Relaxed structures: HfZr19Ga12O4

A second Hf atom was put on Zr sites at different distances from the first, in Hf-doped Zr5Ga3O. All runs used one cell of 36 atoms, in which the atoms and the lattice relaxed.

HfZr19Ga12O4 (Amm2), relaxed in r2SCAN:
{"group": "Amm2", "cell": {"a": 11.414, "b": 13.916, "c": 8.036}, "sites": [["Ga", "2a", 0, 0, 0.5999], ["Ga", "2b", 0.5, 0, 0.5995], ["Ga", "4c", 0.2501, 0, 0.3999], ["Ga", "4d", 0, 0.2, 0.2], ["Ga", "4e", 0.5, 0.1993, 0.1994], ["Ga", "8f", 0.25, 0.1999, 0.8], ["Hf", "2b", 0.5, 0, 0.2336], ["O", "4c", 0.1256, 0, 0.9999], ["O", "4c", 0.3771, 0, 0.0028], ["Zr", "2a", 0, 0, 0.2345], ["Zr", "4c", 0.2501, 0, 0.7657], ["Zr", "4d", 0, 0.1173, 0.8827], ["Zr", "4e", 0.5, 0.1175, 0.8819], ["Zr", "8f", 0.1251, 0.1666, 0.5], ["Zr", "8f", 0.2503, 0.1174, 0.1175], ["Zr", "8f", 0.3751, 0.1665, 0.4995]]}

HfZr19Ga12O4 (Amm2), relaxed in PBEsol:
{"group": "Amm2", "cell": {"a": 11.271, "b": 13.817, "c": 7.978}, "sites": [["Ga", "2a", 0, 0, 0.5993], ["Ga", "2b", 0.5, 0, 0.5993], ["Ga", "4c", 0.2501, 0, 0.4004], ["Ga", "4d", 0, 0.1997, 0.1996], ["Ga", "4e", 0.5, 0.2002, 0.2002], ["Ga", "8f", 0.25, 0.2001, 0.7997], ["Hf", "2a", 0, 0, 0.2335], ["O", "4c", 0.1233, 0, 0.0022], ["O", "4c", 0.3745, 0, 0.9999], ["Zr", "2b", 0.5, 0, 0.2333], ["Zr", "4c", 0.2498, 0, 0.7668], ["Zr", "4d", 0, 0.117, 0.8826], ["Zr", "4e", 0.5, 0.1167, 0.8832], ["Zr", "8f", 0.125, 0.1665, 0.4995], ["Zr", "8f", 0.2497, 0.1169, 0.117], ["Zr", "8f", 0.375, 0.1667, 0.5]]}

HfZr9Ga6O2 (Amm2), close pair, relaxed in r2SCAN:
{"group": "Amm2", "cell": {"a": 11.403, "b": 13.908, "c": 8.029}, "sites": [["Ga", "2a", 0, 0, 0.3978], ["Ga", "2b", 0.5, 0, 0.3999], ["Ga", "4c", 0.2497, 0, 0.6003], ["Ga", "4d", 0, 0.1996, 0.8005], ["Ga", "4e", 0.5, 0.2002, 0.7999], ["Ga", "8f", 0.25, 0.1999, 0.1998], ["Hf", "4d", 0, 0.1173, 0.1169], ["O", "4c", 0.1211, 0, 0.0026], ["O", "4c", 0.3739, 0, 0.9999], ["Zr", "2a", 0, 0, 0.764], ["Zr", "2b", 0.5, 0, 0.7651], ["Zr", "4c", 0.2495, 0, 0.2353], ["Zr", "4e", 0.5, 0.1173, 0.1172], ["Zr", "8f", 0.1249, 0.167, 0.4995], ["Zr", "8f", 0.2496, 0.1174, 0.8828], ["Zr", "8f", 0.3749, 0.1666, 0.5001]]}

HfZr9Ga6O2 (started in Amm2), close pair, relaxed in PBEsol:
{"group": "Pm", "cell": {"a": 7.972, "b": 11.264, "c": 7.973, "beta": 120.0}, "sites": [["Ga", "1a", 0.4007, 0, 0.4007], ["Ga", "1a", 0.5996, 0, 0], ["Ga", "1a", 0, 0, 0.5994], ["Ga", "1b", 0, 0.5, 0.6004], ["Ga", "1b", 0.3995, 0.5, 0.3995], ["Ga", "1b", 0.6016, 0.5, 0], ["Ga", "2c", 0.0002, 0.25, 0.4003], ["Ga", "2c", 0.4002, 0.2501, 0], ["Ga", "2c", 0.5998, 0.2499, 0.5997], ["Hf", "1b", 0.0004, 0.5, 0.2344], ["Hf", "1b", 0.766, 0.5, 0.7656], ["O", "2c", 0.0001, 0.126, 0], ["O", "2c", 0.9979, 0.3783, 0], ["Zr", "1a", 0.0001, 0, 0.2334], ["Zr", "1a", 0.2336, 0, 0], ["Zr", "1a", 0.7667, 0, 0.7666], ["Zr", "1b", 0.2349, 0.5, 0], ["Zr", "2c", 0.2335, 0.2505, 0.2336], ["Zr", "2c", 0.3333, 0.125, 0.6667], ["Zr", "2c", 0.3336, 0.3751, 0.6663], ["Zr", "2c", 0.6667, 0.125, 0.3333], ["Zr", "2c", 0.6673, 0.3751, 0.3338], ["Zr", "2c", 0.7659, 0.2505, 0], ["Zr", "2c", 0.9999, 0.2505, 0.7664]]}

HfZr9Ga6O2 (C2/m), middle pair, relaxed in r2SCAN:
{"group": "C2/m", "cell": {"a": 8.031, "b": 13.905, "c": 11.402, "beta": 90.01}, "sites": [["Ga", "4i", 0.0998, 0.5, 0.6251], ["Ga", "4i", 0.0999, 0.5, 0.1257], ["Ga", "8j", 0.1995, 0.1993, 0.1246], ["Ga", "8j", 0.2001, 0.1998, 0.625], ["Hf", "4i", 0.2339, 0, 0.125], ["O", "2a", 0, 0, 0], ["O", "2c", 0, 0, 0.5], ["O", "4i", 0.0031, 0, 0.2472], ["Zr", "4g", 0, 0.3342, 0], ["Zr", "4h", 0, 0.3334, 0.5], ["Zr", "4i", 0.2341, 0, 0.625], ["Zr", "8j", 0.0006, 0.3334, 0.7501], ["Zr", "8j", 0.1177, 0.1175, 0.3747], ["Zr", "8j", 0.1181, 0.1176, 0.8754]]}

HfZr9Ga6O2 (C2/m), middle pair, relaxed in PBEsol:
{"group": "C2/m", "cell": {"a": 7.973, "b": 13.808, "c": 11.264, "beta": 90.01}, "sites": [["Ga", "4i", 0.0994, 0.5, 0.375], ["Ga", "4i", 0.0994, 0.5, 0.8748], ["Ga", "8j", 0.1997, 0.1996, 0.8751], ["Ga", "8j", 0.2003, 0.2001, 0.375], ["Hf", "4i", 0.2335, 0, 0.8751], ["O", "2a", 0, 0, 0], ["O", "2c", 0, 0, 0.5], ["O", "4i", 0.0024, 0, 0.7523], ["Zr", "4g", 0, 0.3338, 0], ["Zr", "4h", 0, 0.3334, 0.5], ["Zr", "4i", 0.233, 0, 0.3748], ["Zr", "8j", 0.0004, 0.3335, 0.2499], ["Zr", "8j", 0.1171, 0.1169, 0.6253], ["Zr", "8j", 0.1176, 0.1171, 0.1247]]}

HfZr9Ga6O2 (P1), far pair, relaxed in r2SCAN:
36
Lattice="8.0299 0.0001 -0.0003 -4.0149 6.9527 0.0006 -0.0004 0.0007 11.4013" pbc="T T T"
O 0.023 0 0.022
Zr -0.004 4.641 0.004
Hf 1.877 0 1.423
Ga 4.817 0.001 1.424
Zr 7.084 1.634 1.423
Ga 1.602 2.773 1.425
Ga 5.615 4.18 1.422
Zr 3.068 5.32 1.423
O 0.022 0 2.827
Zr 4.012 2.313 2.85
Zr -0.006 4.64 2.85
Ga 3.21 0.001 4.28
Zr 6.148 0 4.277
Zr 0.942 1.633 4.275
Ga 6.423 2.779 4.276
Ga 2.409 4.174 4.274
Zr -3.071 5.321 4.274
O 8.029 0 5.695
Zr 4.014 2.318 5.705
Zr 0.001 4.635 5.697
Zr 1.884 0 7.128
Zr 7.085 1.634 7.129
Ga 1.601 2.787 7.137
Ga -2.4 4.174 7.137
Zr 3.07 5.319 7.129
Ga 0.796 6.946 7.139
O 8.029 0.001 8.557
Zr 4.015 2.321 8.552
Hf 0.001 4.632 8.552
Zr 6.146 0.001 9.975
Zr 0.945 1.636 9.977
Ga -1.602 2.787 9.968
Ga 2.4 4.175 9.968
Zr -3.07 5.319 9.976
Ga -0.8 6.946 9.96
Zr 4.009 2.312 11.398

HfZr9Ga6O2 (P1), far pair, relaxed in PBEsol:
36
Lattice="7.9727 0.0001 -0.0003 -3.9863 6.9039 0.0004 -0.0004 0.0004 11.267" pbc="T T T"
O 0.018 0 0.018
Zr -0.004 4.607 0.007
Hf 1.862 0 1.406
Ga 4.78 0.001 1.408
Zr 7.037 1.616 1.406
Ga 1.593 2.757 1.408
Ga 5.577 4.146 1.407
Zr 3.05 5.289 1.406
O 0.017 0 2.798
Zr 3.983 2.298 2.816
Zr -0.005 4.606 2.817
Ga 3.191 0.001 4.228
Zr 6.113 0 4.225
Zr 0.932 1.614 4.224
Ga 6.375 2.763 4.226
Ga 2.39 4.14 4.225
Zr -3.054 5.291 4.224
O -0.001 0 5.629
Zr 3.986 2.301 5.638
Zr 0 4.603 5.627
Zr 1.861 0 7.044
Zr 7.04 1.614 7.044
Zr 3.054 5.29 7.044
Ga 1.592 2.771 7.051
Ga -2.382 4.141 7.05
Ga 0.788 6.897 7.052
O -0.001 0 8.456
Zr 3.986 2.303 8.45
Hf -0.001 4.601 8.451
Ga -0.791 6.897 9.846
Zr 6.111 0.001 9.859
Zr 0.933 1.616 9.859
Ga -1.593 2.77 9.851
Ga 2.382 4.142 9.851
Zr -3.053 5.289 9.859
Zr 3.982 2.298 11.262
